Relaxed structures from a DFT study of the hcp Ti(0001) / hcp Ru(0001) junction

They can include metastable forms and reference structures, such as a clean host or a free molecule. Learned potentials proposed many of the starting structures, and made any amorphous part.

The stack (Ru80Ti65), relaxed in r2SCAN under constraints:
145
Lattice="10.7009 0 0 -5.3505 9.2673 0 0 0 34" pbc="T T F"
Ti 6.174 0.238 6.5
Ti 3.293 0.95 6.5
Ti 0.412 1.663 6.5
Ti 8.231 2.376 6.5
Ti 5.35 3.089 6.5
Ti 2.469 3.802 6.5
Ti -0.412 4.515 6.5
Ti 7.408 5.228 6.5
Ti 4.527 5.941 6.5
Ti 1.646 6.653 6.5
Ti -1.235 7.366 6.5
Ti -4.116 8.079 6.5
Ti 3.704 8.792 6.5
Ti 0 0 8.8
Ti 7.82 0.713 8.8
Ti 4.939 1.426 8.8
Ti 2.058 2.139 8.8
Ti -0.823 2.851 8.8
Ti 6.997 3.564 8.8
Ti 4.116 4.277 8.8
Ti 1.235 4.99 8.8
Ti -1.646 5.703 8.8
Ti 6.174 6.416 8.8
Ti 3.293 7.129 8.8
Ti 0.412 7.842 8.8
Ti -2.469 8.554 8.8
Ti 6.198 0.211 11.131
Ti 3.318 0.986 11.109
Ti 8.179 2.352 11.133
Ti -0.391 4.544 11.074
Ti 7.344 5.234 11.129
Ti -1.247 7.392 11.092
Ti -4.162 8.085 11.137
Ti 0.545 1.652 11.21
Ti 5.342 3.083 11.155
Ti 2.462 3.783 11.168
Ti 4.535 5.999 11.168
Ti 1.673 6.617 11.248
Ti 3.722 8.852 11.226
Ti -0.852 2.857 13.245
Ti -1.638 5.644 13.207
Ti 5.018 1.33 13.335
Ti -2.51 8.605 13.34
Ti 6.998 3.603 13.423
Ti 4.145 4.376 13.402
Ti 7.723 0.654 13.467
Ti 2.395 2.131 13.545
Ti 1.202 4.728 13.471
Ti 6.302 6.495 13.539
Ti 0.306 7.808 13.454
Ti 10.65 0.076 13.567
Ti 3.33 7.255 13.599
Ru -0.815 4.364 15.338
Ru -4.58 8.116 15.431
Ru 0.713 9.007 15.443
Ru 3.279 0.227 15.45
Ru 6.866 4.934 15.521
Ti -1.786 6.926 15.517
Ti 0.516 2.26 15.621
Ru 2.681 3.996 15.585
Ru 3.439 8.753 15.646
Ti 8.151 2.325 15.658
Ti 5.087 2.776 15.684
Ti 4.499 5.916 15.735
Ti 1.385 6.389 15.691
Ru 0.287 5.406 17.671
Ru 1.85 7.743 17.704
Ti 0.342 0.581 17.796
Ru 5.679 0.88 17.83
Ru 1.593 2.935 17.81
Ru 7.042 3.087 17.789
Ru -2.32 5.439 17.774
Ru 4.51 7.524 17.805
Ti -3.471 7.606 17.752
Ti -0.666 7.83 17.814
Ru 3.005 0.737 17.919
Ti 8.286 0.706 17.925
Ru 4.261 3.112 17.881
Ti -0.988 3.177 17.91
Ti 5.743 5.228 18.008
Ti 2.824 5.347 18.071
Ru 1.686 1.519 20.023
Ru 4.369 1.526 19.997
Ru 7.044 1.546 20.032
Ru 0.395 3.853 20.004
Ru 8.374 3.859 20
Ru -0.98 6.162 19.968
Ru 3.088 8.447 20.02
Ru -2.315 8.489 20.046
Ru 0.407 8.498 20.003
Ru 5.721 8.455 20.016
Ru 9.737 1.523 20.068
Ru 3.036 3.827 20.118
Ru 5.708 3.818 20.094
Ru 1.663 6.202 20.055
Ru 4.386 6.181 20.11
Ru 7.084 6.163 20.097
Ru -0.959 7.708 22.146
Ru 0.372 0.754 22.187
Ru 3.044 0.754 22.207
Ru 5.708 0.758 22.196
Ru 8.388 0.752 22.18
Ru -0.975 3.089 22.16
Ru 1.679 3.066 22.199
Ru 4.371 3.067 22.204
Ru 7.075 3.071 22.207
Ru -2.295 5.389 22.21
Ru 0.354 5.393 22.192
Ru 3.027 5.39 22.193
Ru 5.719 5.385 22.195
Ru -3.642 7.711 22.19
Ru 1.716 7.717 22.205
Ru 4.383 7.719 22.224
Ru 1.703 1.53 24.321
Ru 4.378 1.53 24.321
Ru 7.053 1.53 24.321
Ru 9.729 1.53 24.321
Ru 0.365 3.847 24.321
Ru 3.04 3.847 24.321
Ru 5.716 3.847 24.321
Ru 8.391 3.847 24.321
Ru -0.972 6.163 24.321
Ru 1.703 6.163 24.321
Ru 4.378 6.163 24.321
Ru 7.053 6.163 24.321
Ru -2.31 8.48 24.321
Ru 0.365 8.48 24.321
Ru 3.04 8.48 24.321
Ru 5.716 8.48 24.321
Ru 0.365 0.758 26.464
Ru 3.04 0.758 26.464
Ru 5.716 0.758 26.464
Ru 8.391 0.758 26.464
Ru -0.972 3.074 26.464
Ru 1.703 3.074 26.464
Ru 4.378 3.074 26.464
Ru 7.053 3.074 26.464
Ru -2.31 5.391 26.464
Ru 0.365 5.391 26.464
Ru 3.04 5.391 26.464
Ru 5.716 5.391 26.464
Ru -3.648 7.708 26.464
Ru -0.972 7.708 26.464
Ru 1.703 7.708 26.464
Ru 4.378 7.708 26.464

The stack (Ru80Ti65), relaxed in r2SCAN under constraints:
145
Lattice="10.7009 0 0 -5.3505 9.2673 0 0 0 34" pbc="T T F"
Ti 6.174 0.238 6.5
Ti 3.293 0.95 6.5
Ti 0.412 1.663 6.5
Ti 8.231 2.376 6.5
Ti 5.35 3.089 6.5
Ti 2.469 3.802 6.5
Ti -0.412 4.515 6.5
Ti 7.408 5.228 6.5
Ti 4.527 5.941 6.5
Ti 1.646 6.653 6.5
Ti -1.235 7.366 6.5
Ti -4.116 8.079 6.5
Ti 3.704 8.792 6.5
Ti 0 0 8.8
Ti 7.82 0.713 8.8
Ti 4.939 1.426 8.8
Ti 2.058 2.139 8.8
Ti -0.823 2.851 8.8
Ti 6.997 3.564 8.8
Ti 4.116 4.277 8.8
Ti 1.235 4.99 8.8
Ti -1.646 5.703 8.8
Ti 6.174 6.416 8.8
Ti 3.293 7.129 8.8
Ti 0.412 7.842 8.8
Ti -2.469 8.554 8.8
Ti 8.241 2.331 11.103
Ti 5.381 3.05 11.099
Ti 2.409 3.802 11.126
Ti 4.567 5.963 11.08
Ti 1.645 6.717 11.118
Ti -1.233 7.291 11.107
Ti -4.192 8.035 11.123
Ti 6.094 0.3 11.164
Ti 3.336 1.059 11.228
Ti 0.531 1.591 11.207
Ti -0.446 4.485 11.162
Ti 7.416 5.261 11.161
Ti 3.737 8.857 11.153
Ti 4.196 4.336 13.219
Ti 7.068 3.569 13.301
Ti 3.374 7.096 13.33
Ti 0.253 7.987 13.336
Ti -2.55 8.458 13.305
Ti 7.731 0.528 13.434
Ti -0.855 2.631 13.353
Ti 1.216 5.138 13.372
Ti -1.63 5.631 13.48
Ti 5.388 9.196 13.501
Ti 6.201 6.287 13.574
Ti 5.049 1.59 13.753
Ti 1.978 2.383 13.939
Ru 2.776 4.695 15.182
Ru 3.169 0.581 15.276
Ru 4.739 6.606 15.504
Ru 5.978 0.181 15.587
Ru 0.379 1.601 15.632
Ti 7.907 2.225 15.643
Ti 5.547 4.035 15.56
Ti -0.157 4.058 15.642
Ru -2.88 5.545 15.613
Ti 1.712 7.037 15.552
Ru 3.541 9.051 15.631
Ti -1.165 7.463 15.717
Ti -4.021 8.212 15.785
Ru 2.715 2.866 16.891
Ru 4.236 0.622 17.721
Ti 9.563 1.118 17.803
Ru 8.058 3.347 17.798
Ru 4.12 5.298 17.783
Ti 6.615 5.462 17.841
Ru 1.562 0.739 17.856
Ru 6.908 0.786 17.886
Ru 0.252 3.156 17.92
Ti 1.706 5.134 17.885
Ti -1.181 5.427 17.941
Ru -2.531 7.614 17.853
Ru 0.27 7.636 17.865
Ti 2.797 7.798 17.894
Ti 5.267 2.837 18.024
Ti 5.391 7.882 18.1
Ru 2.901 1.574 20.007
Ru 8.215 1.572 20.004
Ru -1.156 3.837 20.046
Ru -1.149 8.486 19.967
Ru 0.219 1.52 20.058
Ru 5.546 1.515 20.094
Ru 1.533 3.833 20.134
Ru 4.162 3.888 20.097
Ru 6.876 3.851 20.117
Ru 5.512 6.145 20.081
Ru -2.505 6.169 20.088
Ru 0.223 6.182 20.076
Ru 2.886 6.162 20.091
Ru -3.789 8.495 20.07
Ru 1.527 8.508 20.085
Ru 4.172 8.52 20.087
Ru 1.535 0.766 22.202
Ru 4.184 0.752 22.19
Ru 6.893 0.768 22.233
Ru 9.553 0.787 22.214
Ru 0.184 3.087 22.233
Ru 2.872 3.068 22.228
Ru 5.532 3.078 22.215
Ru 8.213 3.087 22.233
Ru -1.141 5.393 22.186
Ru 1.526 5.395 22.215
Ru 6.871 5.402 22.212
Ru -2.473 7.714 22.227
Ru 0.178 7.714 22.215
Ru 2.859 7.714 22.223
Ru 5.547 7.718 22.212
Ru 4.206 5.397 22.257
Ru 0.188 1.539 24.344
Ru 2.864 1.539 24.344
Ru 5.539 1.539 24.344
Ru 8.214 1.539 24.344
Ru -1.149 3.855 24.344
Ru 1.526 3.855 24.344
Ru 4.201 3.855 24.344
Ru 6.877 3.855 24.344
Ru -2.487 6.172 24.344
Ru 0.188 6.172 24.344
Ru 2.864 6.172 24.344
Ru 5.539 6.172 24.344
Ru -3.824 8.489 24.344
Ru -1.149 8.489 24.344
Ru 1.526 8.489 24.344
Ru 4.201 8.489 24.344
Ru 1.526 0.766 26.488
Ru 4.201 0.766 26.488
Ru 6.877 0.766 26.488
Ru 9.552 0.766 26.488
Ru 0.188 3.083 26.488
Ru 2.864 3.083 26.488
Ru 5.539 3.083 26.488
Ru 8.214 3.083 26.488
Ru -1.149 5.4 26.488
Ru 1.526 5.4 26.488
Ru 4.201 5.4 26.488
Ru 6.877 5.4 26.488
Ru -2.487 7.717 26.488
Ru 0.188 7.717 26.488
Ru 2.864 7.717 26.488
Ru 5.539 7.717 26.488

The stack (Ru80Ti65), relaxed in r2SCAN under constraints:
145
Lattice="10.7009 0 0 -5.3505 9.2673 0 0 0 34" pbc="T T F"
Ti 6.174 0.238 6.5
Ti 3.293 0.95 6.5
Ti 0.412 1.663 6.5
Ti 8.231 2.376 6.5
Ti 5.35 3.089 6.5
Ti 2.469 3.802 6.5
Ti -0.412 4.515 6.5
Ti 7.408 5.228 6.5
Ti 4.527 5.941 6.5
Ti 1.646 6.653 6.5
Ti -1.235 7.366 6.5
Ti -4.116 8.079 6.5
Ti 3.704 8.792 6.5
Ti 0 0 8.8
Ti 7.82 0.713 8.8
Ti 4.939 1.426 8.8
Ti 2.058 2.139 8.8
Ti -0.823 2.851 8.8
Ti 6.997 3.564 8.8
Ti 4.116 4.277 8.8
Ti 1.235 4.99 8.8
Ti -1.646 5.703 8.8
Ti 6.174 6.416 8.8
Ti 3.293 7.129 8.8
Ti 0.412 7.842 8.8
Ti -2.469 8.554 8.8
Ti 0.446 1.672 11.116
Ti 8.294 2.35 11.149
Ti 5.28 3.043 11.096
Ti -0.422 4.503 11.133
Ti 7.354 5.264 11.098
Ti 1.71 6.61 11.137
Ti -1.247 7.329 11.133
Ti 6.176 0.348 11.161
Ti 3.329 0.903 11.241
Ti 2.409 3.787 11.177
Ti 4.575 6.021 11.176
Ti -4.045 8.052 11.167
Ti 3.632 8.799 11.158
Ti 6.933 3.624 13.2
Ti 4.13 4.339 13.294
Ti -1.71 5.531 13.343
Ti 0.438 7.854 13.27
Ti -5.341 9.257 13.342
Ti -0.729 2.839 13.393
Ti 2.058 2.098 13.494
Ti 1.109 5.114 13.491
Ti 3.28 7.159 13.486
Ti 7.79 0.751 13.565
Ti 5.001 1.571 13.577
Ti 6.199 6.347 13.63
Ti -2.352 8.485 13.582
Ru -4.232 8.535 15.332
Ru 0.672 9.114 15.319
Ru 3.69 9.024 15.379
Ru 1.914 6.557 15.527
Ru -0.094 4.272 15.638
Ru -3.063 5.531 15.566
Ru 4.699 6.389 15.605
Ti -0.905 6.89 15.623
Ti 0.439 1.682 15.749
Ti 8.302 2.708 15.652
Ti 5.612 3.847 15.665
Ti 2.736 4.023 15.684
Ti 3.497 1.028 15.868
Ti 6.127 1.24 17.538
Ti -3.348 7.877 17.622
Ti 2.325 8.078 17.632
Ti 0.906 5.546 17.725
Ru 8.793 1.028 17.79
Ru 1.982 3.2 17.8
Ru 4.61 3.233 17.808
Ru 7.367 3.364 17.816
Ru 3.409 5.573 17.806
Ru 4.779 7.909 17.78
Ti -1.922 5.486 17.903
Ru 6.029 5.6 17.858
Ru 0.803 0.854 17.97
Ti -0.627 3.068 17.953
Ru 3.371 0.945 18.088
Ti -0.486 8.075 18.053
Ru 7.386 1.724 19.943
Ru 0.674 4.072 20.028
Ru 3.336 4.061 19.999
Ru 6.047 4.055 19.978
Ru -3.32 6.379 20.009
Ru 2.013 6.389 19.955
Ru 4.7 6.372 19.967
Ru 0.746 8.715 20.016
Ru 3.382 8.679 20.009
Ru -0.644 1.702 20.08
Ru 2.009 1.746 20.115
Ru 4.756 1.731 20.077
Ru -1.99 4.042 20.09
Ru -0.638 6.358 20.064
Ru -4.645 8.646 20.09
Ru -1.992 8.662 20.109
Ru 0.696 0.953 22.217
Ru 3.378 0.964 22.197
Ru 6.052 0.964 22.183
Ru 8.701 0.958 22.197
Ru -0.643 3.273 22.179
Ru 2.029 3.29 22.188
Ru 4.7 3.291 22.161
Ru 7.366 3.275 22.188
Ru -1.985 5.602 22.184
Ru 0.697 5.603 22.181
Ru 3.369 5.595 22.166
Ru 6.035 5.589 22.173
Ru -3.32 7.893 22.195
Ru -0.632 7.907 22.201
Ru 2.036 7.904 22.172
Ru 4.696 7.899 22.19
Ru -0.644 1.733 24.314
Ru 2.031 1.733 24.314
Ru 4.706 1.733 24.314
Ru 7.382 1.733 24.314
Ru -1.982 4.05 24.314
Ru 0.694 4.05 24.314
Ru 3.369 4.05 24.314
Ru 6.044 4.05 24.314
Ru -3.319 6.366 24.314
Ru -0.644 6.366 24.314
Ru 2.031 6.366 24.314
Ru 4.706 6.366 24.314
Ru -4.657 8.683 24.314
Ru -1.982 8.683 24.314
Ru 0.694 8.683 24.314
Ru 3.369 8.683 24.314
Ru 0.694 0.961 26.457
Ru 3.369 0.961 26.457
Ru 6.044 0.961 26.457
Ru 8.719 0.961 26.457
Ru -0.644 3.277 26.457
Ru 2.031 3.277 26.457
Ru 4.706 3.277 26.457
Ru 7.382 3.277 26.457
Ru -1.982 5.594 26.457
Ru 0.694 5.594 26.457
Ru 3.369 5.594 26.457
Ru 6.044 5.594 26.457
Ru -3.319 7.911 26.457
Ru -0.644 7.911 26.457
Ru 2.031 7.911 26.457
Ru 4.706 7.911 26.457

The stack (Ru80Ti65, net moment 16.1 μB), relaxed in r2SCAN under constraints:
145
Lattice="10.7009 0 0 -5.3505 9.2673 0 0 0 34" pbc="T T F"
Ti 6.174 0.238 6.5
Ti 3.293 0.95 6.5
Ti 0.412 1.663 6.5
Ti 8.231 2.376 6.5
Ti 5.35 3.089 6.5
Ti 2.469 3.802 6.5
Ti -0.412 4.515 6.5
Ti 7.408 5.228 6.5
Ti 4.527 5.941 6.5
Ti 1.646 6.653 6.5
Ti -1.235 7.366 6.5
Ti -4.116 8.079 6.5
Ti 3.704 8.792 6.5
Ti 0 0 8.8
Ti 7.82 0.713 8.8
Ti 4.939 1.426 8.8
Ti 2.058 2.139 8.8
Ti -0.823 2.851 8.8
Ti 6.997 3.564 8.8
Ti 4.116 4.277 8.8
Ti 1.235 4.99 8.8
Ti -1.646 5.703 8.8
Ti 6.174 6.416 8.8
Ti 3.293 7.129 8.8
Ti 0.412 7.842 8.8
Ti -2.469 8.554 8.8
Ti 0.445 1.667 11.14
Ti 5.287 3.047 11.118
Ti 7.358 5.266 11.121
Ti 6.177 0.339 11.187
Ti 8.286 2.351 11.173
Ti 2.409 3.788 11.201
Ti -0.418 4.5 11.162
Ti 4.571 6.014 11.205
Ti 1.703 6.614 11.165
Ti -1.247 7.331 11.158
Ti -4.049 8.051 11.193
Ti 3.642 8.803 11.186
Ti 3.327 0.91 11.277
Ti 6.935 3.624 13.227
Ti 4.127 4.335 13.32
Ti 0.434 7.856 13.301
Ti -0.734 2.831 13.412
Ti -1.71 5.529 13.371
Ti -5.337 9.25 13.377
Ti 2.055 2.106 13.518
Ti 1.111 5.111 13.515
Ti 3.277 7.159 13.509
Ti 7.789 0.749 13.588
Ti 4.999 1.568 13.593
Ti 6.196 6.35 13.643
Ti -2.362 8.483 13.603
Ru 0.679 9.125 15.345
Ru -4.225 8.537 15.375
Ru 3.699 9.032 15.41
Ru -3.066 5.544 15.588
Ru 4.698 6.399 15.624
Ru 1.911 6.572 15.558
Ti -0.919 6.904 15.65
Ti 8.311 2.715 15.678
Ti 5.617 3.849 15.688
Ti 2.74 4.037 15.711
Ru -0.096 4.281 15.661
Ti 0.442 1.692 15.772
Ti 3.496 1.035 15.894
Ti 6.137 1.25 17.56
Ti 0.913 5.555 17.747
Ti -3.332 7.89 17.658
Ti 2.34 8.088 17.661
Ru 8.805 1.04 17.815
Ru 1.993 3.208 17.823
Ru 4.62 3.243 17.831
Ru 7.377 3.373 17.84
Ru 3.418 5.584 17.83
Ru 4.792 7.918 17.801
Ti -1.917 5.495 17.927
Ru 6.037 5.61 17.88
Ru 0.817 0.864 17.993
Ti -0.617 3.078 17.978
Ru 3.386 0.955 18.115
Ti -0.468 8.084 18.072
Ru 7.397 1.734 19.966
Ru 3.347 4.071 20.023
Ru 6.058 4.067 20.002
Ru -3.31 6.389 20.035
Ru 2.022 6.4 19.979
Ru 4.711 6.382 19.991
Ru 0.756 8.726 20.04
Ru 3.394 8.689 20.033
Ru -0.632 1.712 20.103
Ru 4.768 1.743 20.103
Ru 2.02 1.755 20.139
Ru -1.979 4.052 20.113
Ru 0.686 4.082 20.052
Ru -0.627 6.368 20.086
Ru -4.634 8.656 20.115
Ru -1.98 8.672 20.134
Ru 0.708 0.963 22.241
Ru 3.389 0.974 22.221
Ru 6.064 0.975 22.207
Ru 8.712 0.968 22.22
Ru -0.631 3.283 22.202
Ru 2.041 3.3 22.211
Ru 4.711 3.301 22.184
Ru 7.378 3.285 22.211
Ru -1.973 5.612 22.207
Ru 0.709 5.613 22.204
Ru 3.38 5.605 22.189
Ru 6.046 5.599 22.197
Ru -3.309 7.903 22.218
Ru -0.62 7.918 22.225
Ru 2.047 7.915 22.195
Ru 4.707 7.909 22.213
Ru -0.632 1.743 24.337
Ru 2.043 1.743 24.337
Ru 4.718 1.743 24.337
Ru 7.394 1.743 24.337
Ru -1.97 4.06 24.337
Ru 0.705 4.06 24.337
Ru 3.381 4.06 24.337
Ru 6.056 4.06 24.337
Ru -3.307 6.377 24.337
Ru -0.632 6.377 24.337
Ru 2.043 6.377 24.337
Ru 4.718 6.377 24.337
Ru -4.645 8.694 24.337
Ru -1.97 8.694 24.337
Ru 0.706 8.694 24.337
Ru 3.381 8.694 24.337
Ru 0.705 0.971 26.48
Ru 3.381 0.971 26.48
Ru 6.056 0.971 26.48
Ru 8.731 0.971 26.48
Ru -0.632 3.288 26.48
Ru 2.043 3.288 26.48
Ru 4.718 3.288 26.48
Ru 7.394 3.288 26.48
Ru -1.97 5.605 26.48
Ru 0.705 5.605 26.48
Ru 3.381 5.605 26.48
Ru 6.056 5.605 26.48
Ru -3.307 7.921 26.48
Ru -0.632 7.921 26.48
Ru 2.043 7.921 26.48
Ru 4.718 7.921 26.48

The stack (Ru80Ti65, net moment 16.9 μB), relaxed in r2SCAN under constraints:
145
Lattice="10.7009 0 0 -5.3505 9.2673 0 0 0 34" pbc="T T F"
Ti 6.174 0.238 6.5
Ti 3.293 0.95 6.5
Ti 0.412 1.663 6.5
Ti 8.231 2.376 6.5
Ti 5.35 3.089 6.5
Ti 2.469 3.802 6.5
Ti -0.412 4.515 6.5
Ti 7.408 5.228 6.5
Ti 4.527 5.941 6.5
Ti 1.646 6.653 6.5
Ti -1.235 7.366 6.5
Ti -4.116 8.079 6.5
Ti 3.704 8.792 6.5
Ti 0 0 8.8
Ti 7.82 0.713 8.8
Ti 4.939 1.426 8.8
Ti 2.058 2.139 8.8
Ti -0.823 2.851 8.8
Ti 6.997 3.564 8.8
Ti 4.116 4.277 8.8
Ti 1.235 4.99 8.8
Ti -1.646 5.703 8.8
Ti 6.174 6.416 8.8
Ti 3.293 7.129 8.8
Ti 0.412 7.842 8.8
Ti -2.469 8.554 8.8
Ti 8.243 2.331 11.117
Ti 5.383 3.05 11.122
Ti 2.416 3.8 11.145
Ti 4.566 5.967 11.098
Ti 1.646 6.713 11.136
Ti -1.233 7.294 11.128
Ti -4.185 8.035 11.145
Ti 6.1 0.301 11.19
Ti 3.338 1.054 11.245
Ti 0.527 1.592 11.233
Ti -0.439 4.486 11.181
Ti 7.418 5.256 11.187
Ti 3.739 8.851 11.178
Ti 4.204 4.333 13.24
Ti 7.073 3.561 13.324
Ti -2.545 8.46 13.334
Ti -0.853 2.641 13.369
Ti 1.218 5.134 13.396
Ti 3.372 7.092 13.351
Ti 0.264 7.983 13.357
Ti 7.737 0.534 13.455
Ti -1.626 5.631 13.498
Ti 5.386 9.196 13.527
Ti 6.203 6.285 13.591
Ti 5.044 1.585 13.777
Ti 1.978 2.376 13.962
Ru 2.779 4.682 15.204
Ru 3.166 0.575 15.308
Ru 4.743 6.594 15.526
Ru 5.979 0.168 15.605
Ti 5.553 4.031 15.582
Ru -2.876 5.539 15.635
Ti 1.721 7.027 15.581
Ru 0.376 1.592 15.652
Ti 7.912 2.216 15.667
Ti -0.161 4.052 15.667
Ti -1.158 7.452 15.738
Ru 3.54 9.033 15.666
Ti -4.017 8.202 15.808
Ru 2.714 2.861 16.919
Ru 4.236 0.619 17.748
Ti 9.56 1.112 17.828
Ru 8.054 3.343 17.819
Ru 4.117 5.294 17.806
Ru 1.56 0.734 17.88
Ru 6.906 0.782 17.907
Ru 0.249 3.149 17.942
Ti 1.702 5.127 17.909
Ti 6.613 5.46 17.864
Ru -2.531 7.611 17.876
Ru 0.266 7.632 17.888
Ti 2.795 7.79 17.926
Ti 5.267 2.835 18.049
Ti -1.184 5.422 17.967
Ti 5.389 7.88 18.119
Ru 2.898 1.569 20.03
Ru 8.212 1.568 20.027
Ru -1.151 8.482 19.992
Ru 0.218 1.515 20.083
Ru 5.544 1.511 20.117
Ru -1.158 3.832 20.069
Ru 6.874 3.847 20.141
Ru 4.16 3.883 20.121
Ru 5.51 6.141 20.103
Ru -2.507 6.164 20.111
Ru 0.221 6.178 20.1
Ru 2.884 6.156 20.115
Ru -3.791 8.491 20.093
Ru 1.524 8.504 20.109
Ru 4.172 8.515 20.111
Ru 1.532 3.828 20.157
Ru 4.183 0.748 22.213
Ru 1.533 0.761 22.224
Ru 9.551 0.782 22.238
Ru 5.53 3.074 22.238
Ru -1.143 5.388 22.209
Ru 1.524 5.391 22.238
Ru 6.869 5.397 22.235
Ru -2.475 7.71 22.25
Ru 0.176 7.71 22.238
Ru 2.857 7.71 22.246
Ru 5.545 7.713 22.235
Ru 6.891 0.763 22.256
Ru 0.182 3.083 22.256
Ru 2.87 3.063 22.251
Ru 8.211 3.082 22.256
Ru 4.204 5.392 22.281
Ru 0.187 1.534 24.367
Ru 2.862 1.534 24.367
Ru 5.537 1.534 24.367
Ru 8.212 1.534 24.367
Ru -1.151 3.851 24.367
Ru 1.524 3.851 24.367
Ru 4.199 3.851 24.367
Ru 6.875 3.851 24.367
Ru -2.489 6.168 24.367
Ru 0.187 6.168 24.367
Ru 2.862 6.168 24.367
Ru 5.537 6.168 24.367
Ru -3.826 8.484 24.367
Ru -1.151 8.484 24.367
Ru 1.524 8.484 24.367
Ru 4.199 8.484 24.367
Ru 1.524 0.762 26.51
Ru 4.2 0.762 26.51
Ru 6.875 0.762 26.51
Ru 9.55 0.762 26.51
Ru 0.187 3.078 26.51
Ru 2.862 3.078 26.51
Ru 5.537 3.078 26.51
Ru 8.212 3.078 26.51
Ru -1.151 5.395 26.51
Ru 1.524 5.395 26.51
Ru 4.199 5.395 26.51
Ru 6.875 5.395 26.51
Ru -2.489 7.712 26.51
Ru 0.187 7.712 26.51
Ru 2.862 7.712 26.51
Ru 5.537 7.712 26.51

The stack (Ru80Ti65, net moment 16.6 μB), relaxed in r2SCAN under constraints:
145
Lattice="10.7009 0 0 -5.3505 9.2673 0 0 0 34" pbc="T T F"
Ti 6.174 0.238 6.5
Ti 3.293 0.95 6.5
Ti 0.412 1.663 6.5
Ti 8.231 2.376 6.5
Ti 5.35 3.089 6.5
Ti 2.469 3.802 6.5
Ti -0.412 4.515 6.5
Ti 7.408 5.228 6.5
Ti 4.527 5.941 6.5
Ti 1.646 6.653 6.5
Ti -1.235 7.366 6.5
Ti -4.116 8.079 6.5
Ti 3.704 8.792 6.5
Ti 0 0 8.8
Ti 7.82 0.713 8.8
Ti 4.939 1.426 8.8
Ti 2.058 2.139 8.8
Ti -0.823 2.851 8.8
Ti 6.997 3.564 8.8
Ti 4.116 4.277 8.8
Ti 1.235 4.99 8.8
Ti -1.646 5.703 8.8
Ti 6.174 6.416 8.8
Ti 3.293 7.129 8.8
Ti 0.412 7.842 8.8
Ti -2.469 8.554 8.8
Ti 3.349 0.944 11.088
Ti 8.192 2.357 11.143
Ti 2.508 3.818 11.142
Ti -0.41 4.504 11.106
Ti -1.273 7.395 11.139
Ti 6.167 0.23 11.156
Ti 0.424 1.614 11.213
Ti 5.358 3.062 11.165
Ti 7.362 5.227 11.168
Ti 4.543 5.948 11.181
Ti 1.621 6.643 11.165
Ti -4.164 8.158 11.227
Ti 3.72 8.832 11.26
Ti -0.828 2.904 13.317
Ti -1.623 5.75 13.295
Ti 4.913 1.347 13.42
Ti 2.16 2.138 13.354
Ti 1.24 4.827 13.371
Ti 0.373 7.821 13.443
Ti -2.482 8.701 13.425
Ti 7.663 0.679 13.525
Ti 7.068 3.617 13.488
Ti 4.27 4.307 13.472
Ti 6.278 6.545 13.547
Ti 3.206 7.092 13.473
Ti -0.094 0.192 13.93
Ru 2.771 1.146 15.444
Ru -1.205 4.504 15.448
Ru 2.917 8.404 15.442
Ru 2.97 4.031 15.474
Ti 8.405 2.274 15.622
Ti 0.699 2.865 15.634
Ru 6.769 4.984 15.55
Ti -2.005 7.273 15.619
Ru -4.475 8.079 15.603
Ru 0.19 8.885 15.555
Ti 5.392 2.667 15.724
Ti 4.385 6.148 15.742
Ti 1.075 6.182 15.695
Ti 0.212 0.436 17.482
Ru 2.84 0.135 17.843
Ti 8.084 0.402 17.802
Ru 4.08 2.611 17.791
Ru 6.892 2.72 17.828
Ru 0.206 4.987 17.772
Ru -2.451 5.08 17.785
Ru 1.625 7.414 17.762
Ru 4.324 7.379 17.847
Ru 5.513 0.504 17.917
Ru 1.574 2.61 17.893
Ti 2.691 5.037 17.915
Ti -3.79 7.175 17.926
Ti -1.131 2.859 17.989
Ti 5.46 4.78 17.951
Ti -0.897 7.366 18.007
Ru 1.533 1.101 19.996
Ru 4.185 1.134 20.02
Ru 9.584 1.122 20.044
Ru 0.251 3.469 20.035
Ru 8.21 3.494 20.023
Ru -1.138 5.76 20.027
Ru 2.91 8.084 20.047
Ru 6.891 1.169 20.05
Ru 5.55 3.44 20.098
Ru 2.904 3.471 20.085
Ru 1.532 5.818 20.05
Ru 4.23 5.814 20.072
Ru 6.914 5.763 20.107
Ru -2.47 8.102 20.128
Ru 0.249 8.13 20.055
Ru 5.556 8.103 20.081
Ru 0.217 0.385 22.202
Ru 2.884 0.375 22.216
Ru 5.552 0.386 22.22
Ru 8.236 0.38 22.182
Ru -1.127 2.697 22.165
Ru 1.54 2.68 22.193
Ru 4.211 2.683 22.206
Ru 6.913 2.692 22.218
Ru -2.454 5.012 22.234
Ru 0.212 5.011 22.213
Ru 2.878 5.011 22.18
Ru 5.553 5.005 22.199
Ru -3.807 7.317 22.21
Ru -1.11 7.318 22.186
Ru 1.563 7.329 22.218
Ru 4.229 7.334 22.233
Ru 1.548 1.149 24.332
Ru 4.223 1.149 24.332
Ru 6.899 1.149 24.332
Ru 9.574 1.149 24.332
Ru 0.211 3.466 24.332
Ru 2.886 3.466 24.332
Ru 5.561 3.466 24.332
Ru 8.236 3.466 24.332
Ru -1.127 5.783 24.332
Ru 1.548 5.783 24.332
Ru 4.223 5.783 24.332
Ru 6.899 5.783 24.332
Ru -2.465 8.099 24.332
Ru 0.211 8.099 24.332
Ru 2.886 8.099 24.332
Ru 5.561 8.099 24.332
Ru 0.211 0.377 26.475
Ru 2.886 0.377 26.475
Ru 5.561 0.377 26.475
Ru 8.236 0.377 26.475
Ru -1.127 2.694 26.475
Ru 1.548 2.694 26.475
Ru 4.223 2.694 26.475
Ru 6.899 2.694 26.475
Ru -2.465 5.01 26.475
Ru 0.211 5.01 26.475
Ru 2.886 5.01 26.475
Ru 5.561 5.01 26.475
Ru -3.802 7.327 26.475
Ru -1.127 7.327 26.475
Ru 1.548 7.327 26.475
Ru 4.223 7.327 26.475
